Relaxed point defects in KTe2LiMg (P2/m)

Each is one defect in a periodic cell, named by the atoms that it adds and removes. Nearby atoms may have rearranged, and its site needn't be the most stable one. Unless it was free, the lattice is the bulk crystal's, which may come from another functional.

One K vacancy (K19Li20Mg20Te40, charge -1), relaxed in r2SCAN:
99
Lattice="-8.1117 9.312 -8.3127 -8.1802 9.312 8.323 16.2918 4.656 -0.0103" pbc="T T T"
Te -5.414 9.3 -5.986
Te 2.731 9.311 -6.017
Te -9.448 11.641 -5.959
Te 6.832 11.647 -5.975
Te 2.73 13.968 -6.019
Te -1.301 11.642 -5.943
Li -2.721 9.346 -5.194
Li 5.442 9.315 -5.176
Mg -6.716 11.643 -5.186
Mg 1.365 11.636 -5.153
Mg 9.536 11.665 -5.156
Li -2.726 13.932 -5.204
Li 5.445 13.976 -5.18
Mg 1.378 16.293 -5.171
Mg -1.353 6.994 -3.15
Mg 6.788 6.962 -3.17
Li 10.882 9.311 -3.152
Mg -9.485 11.65 -3.151
Mg -1.336 11.64 -3.161
Mg 6.79 11.634 -3.16
Li -5.422 13.983 -3.151
Li 2.736 13.966 -3.152
Mg -1.361 16.282 -3.158
Li -5.418 9.304 -3.147
Li 2.736 9.308 -3.146
Li 2.738 18.625 -3.149
Te 1.345 6.984 -2.352
Te 9.493 6.979 -2.354
Te 1.341 16.293 -2.354
Te -2.699 4.658 -2.299
Te -2.7 9.316 -2.29
Te 5.445 9.303 -2.304
Te -6.8 11.641 -2.342
Te 1.363 11.639 -2.328
Te 9.48 11.624 -2.33
Te -10.847 13.976 -2.297
Te -2.703 13.965 -2.293
Te 5.447 13.971 -2.308
Te -6.812 16.313 -2.323
Te -2.699 18.623 -2.303
K 0.069 0.039 0
K 0.066 4.62 -0.006
K 8.077 4.617 -0.004
K 4.063 6.898 -0.003
K -4.066 6.987 0.003
K 12.227 6.984 -0.007
K -8.146 9.32 0.002
K 0 9.308 0.006
K 8.137 9.3 -0.006
K -4.076 11.644 0.003
K 4.076 11.633 0.001
K -8.15 13.979 0.003
K -0.007 13.965 0.002
K -4.083 16.294 0.002
K 4.066 16.306 -0.007
K -12.212 16.389 0.009
K 0.006 18.638 -0.001
K -8.217 18.661 0.011
K -4.082 20.951 0.002
Te 2.7 4.667 2.321
Te -1.338 6.971 2.327
Te 6.794 6.984 2.345
Te -5.448 9.317 2.296
Te 2.697 9.308 2.302
Te 10.843 9.314 2.295
Te -9.513 11.644 2.332
Te -1.349 11.646 2.349
Te 6.801 11.644 2.346
Te -5.448 13.967 2.299
Te 2.696 13.967 2.302
Te -1.335 16.315 2.328
Te 2.699 18.636 2.299
Te -9.494 16.3 2.361
Li -2.729 4.657 3.146
Li 5.405 9.311 3.14
Mg 9.503 11.654 3.149
Li 5.406 13.972 3.146
Mg 1.356 6.959 3.166
Li -2.728 9.302 3.153
Mg -6.814 11.642 3.166
Mg 1.335 11.634 3.157
Li -10.883 13.975 3.153
Li -2.731 13.982 3.157
Mg -6.795 16.289 3.16
Mg 1.355 16.305 3.154
Mg -1.395 7.013 5.15
Li -5.426 9.348 5.2
Li 2.692 9.314 5.171
Mg -9.514 11.644 5.157
Mg -1.434 11.642 5.193
Mg 6.766 11.644 5.163
Li -5.429 13.937 5.207
Li 2.699 13.962 5.174
Te -6.848 11.639 5.948
Te -2.74 9.305 5.993
Te 1.299 11.641 5.964
Te 9.462 11.64 5.96
Te -2.735 13.985 5.996
Te 5.414 13.968 6.014
